Relaxed structures from a DFT study of the gas-phase reaction Si(OCH3)3(CH2CH2CH3) + HOSiH2OSiH2OH → Si(OCH3)2(CH2CH2CH3)(OSiH2OSiH2OH) + CH3OH; second reactant: a molecular model of a pair of neighbouring silanols, surface modeled: silica

They can include metastable forms and fragments. Learned potentials proposed many of the starting structures.

A free molecule (6 C, 16 H, 3 O and 1 Si atoms, singlet), relaxed in ωB97X-D3(BJ):
26
pbc="F F F"
C 0.303 2.571 0.741
H 0.042 2.535 1.812
H -0.561 2.18 0.181
H 0.434 3.629 0.466
C 1.571 1.762 0.462
H 1.829 1.84 -0.608
H 2.415 2.218 1.007
C 1.455 0.278 0.846
H 2.429 -0.224 0.715
H 1.209 0.175 1.918
Si 0.233 -0.696 -0.156
O 0.572 -2.271 0.131
C -0.14 -3.316 -0.511
H 0.235 -4.278 -0.129
H -1.222 -3.251 -0.305
H 0.011 -3.284 -1.603
O -1.338 -0.364 0.216
C -1.836 -0.489 1.535
H -2.936 -0.466 1.5
H -1.52 -1.438 2.002
H -1.492 0.346 2.171
O 0.359 -0.416 -1.762
C -0.37 0.548 -2.499
H -0.332 0.273 -3.565
H 0.073 1.552 -2.384
H -1.423 0.588 -2.178

A free molecule (5 C, 18 H, 5 O and 3 Si atoms, singlet), relaxed in ωB97X-D3(BJ):
31
pbc="F F F"
C -0.581 2.486 -0.803
H -1.158 1.558 -0.672
H -0.962 2.983 -1.709
H -0.8 3.142 0.056
C 0.918 2.21 -0.912
H 1.111 1.586 -1.801
H 1.448 3.16 -1.097
C 1.516 1.534 0.333
H 2.616 1.489 0.252
H 1.311 2.137 1.235
Si 0.964 -0.207 0.632
O 1.913 -0.818 1.811
C 1.798 -2.164 2.249
H 2.031 -2.867 1.432
H 0.781 -2.38 2.618
H 2.513 -2.324 3.07
O -0.625 -0.328 1.101
C -1.096 0.344 2.264
H -1.179 1.428 2.082
H -0.423 0.175 3.121
H -2.093 -0.049 2.513
O 1.057 -1.132 -0.7
Si 0.568 -1.378 -2.238
H 1.49 -0.673 -3.156
H 0.586 -2.84 -2.479
O -0.927 -0.773 -2.484
Si -2.423 -1.121 -1.889
H -3.13 -2.035 -2.813
H -3.132 0.178 -1.781
O -2.312 -1.892 -0.453
H -1.779 -1.426 0.219

The products' complex (6 C, 22 H, 6 O and 3 Si atoms, singlet), relaxed in ωB97X-D3(BJ):
37
pbc="F F F"
C 0.67 2.206 1.196
H -0.092 2.854 1.661
H 0.316 1.927 0.192
H 1.587 2.8 1.062
C 0.939 0.97 2.051
H 1.725 0.369 1.565
H 1.355 1.285 3.023
C -0.307 0.103 2.298
H -0.086 -0.676 3.049
H -1.12 0.708 2.738
Si -0.968 -0.801 0.826
O -2.163 -1.776 1.372
C -2.846 -2.681 0.518
H -2.151 -3.422 0.087
H -3.606 -3.211 1.11
H -3.347 -2.151 -0.31
O -1.576 0.177 -0.368
C -2.659 1.06 -0.107
H -3.08 1.39 -1.069
H -3.452 0.558 0.472
H -2.316 1.946 0.452
O 0.29 0.787 -2.367
C -0.093 2.066 -2.849
H -1.017 2.01 -3.451
H 0.717 2.44 -3.491
H -0.245 2.788 -2.025
O 2.66 0.527 -1.053
H 1.823 0.652 -1.556
Si 3.488 -0.851 -1.307
H 3.753 -1.097 -2.746
H 4.751 -0.736 -0.542
O 2.67 -2.173 -0.764
Si 1.501 -2.56 0.29
H 1.961 -2.336 1.684
H 1.143 -3.98 0.078
O 0.171 -1.644 0.03
H -0.395 0.473 -1.748

The reactants' complex (6 C, 22 H, 6 O and 3 Si atoms, singlet), relaxed in ωB97X-D3(BJ):
37
pbc="F F F"
C 3.186 3.018 2.02
H 4.189 2.625 1.783
H 2.984 2.796 3.081
H 3.219 4.113 1.906
C 2.125 2.393 1.115
H 1.138 2.83 1.346
H 2.329 2.656 0.064
C 2.047 0.864 1.245
H 3.025 0.412 1.002
H 1.833 0.577 2.291
Si 0.764 0.111 0.148
O 0.616 -1.52 0.407
C 1.715 -2.409 0.237
H 1.334 -3.44 0.271
H 2.212 -2.245 -0.733
H 2.453 -2.278 1.046
O -0.743 0.704 0.436
C -1.413 0.544 1.687
H -2.275 1.227 1.702
H -1.772 -0.489 1.805
H -0.746 0.801 2.527
O 1.164 0.415 -1.395
C 0.45 -0.074 -2.528
H 1.099 0.029 -3.41
H -0.473 0.503 -2.687
H 0.184 -1.137 -2.407
O -2.644 1.342 -1.511
H -1.925 1.271 -0.857
Si -3.661 0.064 -1.569
H -4.316 -0.159 -0.251
H -4.657 0.371 -2.617
O -2.872 -1.316 -1.975
Si -2.484 -2.758 -1.306
H -1.453 -3.354 -2.196
H -3.69 -3.613 -1.227
O -1.92 -2.618 0.222
H -1.02 -2.255 0.328
